Relaxed structures: FeAs4

Films of FeAs4 with (001) faces were cut to different thicknesses. Each has the bulk's composition, and bare surfaces. The in-plane lattice was held at the bulk's, and all atoms relaxed.

FeAs4 (C2/m), relaxed in optPBE-vdW (VASP):
{"group": "C2/m", "cell": {"a": 10.497, "b": 3.81, "c": 5.033, "beta": 109.0}, "sites": [["As", "4i", 0.0578, 0.5, 0.7662], ["As", "4i", 0.2201, 0, 0.321], ["Fe", "2a", 0, 0, 0]]}

The (001) surface of FeAs4 (C2/m), 4.6 Å film, spin-polarized, relaxed in PBEsol (our DFT code):
5
Lattice="3.7327 0 0 -1.8663 5.1252 0 0 0 15.9752" pbc="T T F"
As 1.866 1.884 6.388
As 0 4.801 7.446
Fe 1.866 3.532 7.988
As 0 2.263 8.529
As 0 0.055 9.587

The (001) surface of FeAs4 (C2/m), 4.6 Å film, spin-polarized, relaxed in optPBE-vdW (VASP):
5
Lattice="3.8093 0 0 -1.9047 5.2487 0 0 0 15.9752" pbc="T T F"
As 1.905 1.936 6.358
As 0 4.912 7.402
Fe 1.905 3.617 7.988
As 0 2.323 8.573
As 0 0.05 9.617

The (001) surface of FeAs4 (C2/m), 9.3 Å film, relaxed in PBEsol (our DFT code):
10
Lattice="3.7327 0 0 -1.8663 5.1252 0 0 0 20.62" pbc="T T F"
As 1.866 1.814 6.454
As 0 4.654 7.168
Fe 1.866 3.51 7.962
As 0 2.534 9.048
As 0 0.126 9.479
As 1.866 0.22 11.141
As 0 2.937 11.572
Fe 1.866 1.961 12.658
As 0 0.818 13.452
As 1.866 3.657 14.166

The (001) surface of FeAs4 (C2/m), 9.3 Å film, relaxed in optPBE-vdW (VASP):
10
Lattice="3.8093 0 0 -1.9047 5.2487 0 0 0 20.62" pbc="T T F"
As 1.905 1.867 6.349
As 0 4.767 7.067
Fe 1.905 3.591 7.893
As 0 2.595 9.021
As 0 0.135 9.46
As 1.905 0.22 11.16
As 0 3.008 11.599
Fe 1.905 2.012 12.727
As 0 0.836 13.553
As 1.905 3.737 14.271

The (001) surface of FeAs4 (C2/m), 13.9 Å film, relaxed in PBEsol (our DFT code):
15
Lattice="3.7327 0 0 -1.8663 5.1252 0 0 0 25.2648" pbc="T T F"
As 1.866 1.812 6.451
As 0 4.655 7.179
Fe 1.866 3.51 7.967
As 0 2.512 9.026
As 0 0.111 9.499
As 1.866 0.186 11.164
As 0 2.877 11.53
Fe 1.866 1.939 12.632
As 0 1.001 13.735
As 1.866 3.693 14.101
As 0 3.767 15.766
As 0 1.366 16.238
Fe 1.866 0.369 17.298
As 1.866 4.349 18.086
As 1.866 2.067 18.814

The (001) surface of FeAs4 (C2/m), 13.9 Å film, relaxed in optPBE-vdW (VASP):
15
Lattice="3.8093 0 0 -1.9047 5.2487 0 0 0 25.2648" pbc="T T F"
As 1.905 1.866 6.288
As 0 4.768 7.013
Fe 1.905 3.596 7.839
As 0 2.58 8.946
As 0 0.126 9.419
As 1.905 0.189 11.123
As 0 2.957 11.502
Fe 1.905 1.986 12.632
As 0 1.015 13.763
As 1.905 3.783 14.142
As 0 3.846 15.846
As 0 1.392 16.319
Fe 1.905 0.376 17.426
As 1.905 4.453 18.252
As 1.905 2.106 18.976

The (001) surface of FeAs4 (C2/m), 18.6 Å film, relaxed in PBEsol (our DFT code):
20
Lattice="3.7327 0 0 -1.8663 5.1252 0 0 0 29.9096" pbc="T T F"
As 1.866 1.811 6.453
As 0 4.654 7.177
Fe 1.866 3.511 7.967
As 0 2.515 9.029
As 0 0.113 9.496
As 1.866 0.185 11.16
As 0 2.878 11.533
Fe 1.866 1.933 12.631
As 0 0.979 13.714
As 1.866 3.677 14.118
As 0 3.734 15.791
As 0 1.306 16.195
Fe 1.866 0.353 17.279
As 1.866 4.532 18.377
As 1.866 2.101 18.75
As 0 2.173 20.414
As 1.866 4.896 20.881
Fe 0 3.9 21.943
As 1.866 2.756 22.733
As 1.866 0.474 23.457

The (001) surface of FeAs4 (C2/m), 18.6 Å film, relaxed in optPBE-vdW (VASP):
20
Lattice="3.8093 0 0 -1.9047 5.2487 0 0 0 29.9096" pbc="T T F"
As 1.905 1.868 6.233
As 0 4.77 6.955
Fe 1.905 3.6 7.782
As 0 2.585 8.891
As 0 0.13 9.36
As 1.905 0.191 11.062
As 0 2.96 11.447
Fe 1.905 1.982 12.572
As 0 0.998 13.688
As 1.905 3.771 14.101
As 0 3.818 15.809
As 0 1.343 16.222
Fe 1.905 0.358 17.337
As 1.905 4.63 18.463
As 1.905 2.15 18.847
As 0 2.21 20.55
As 1.905 5.005 21.019
Fe 0 3.989 22.127
As 1.905 2.819 22.955
As 1.905 0.473 23.677
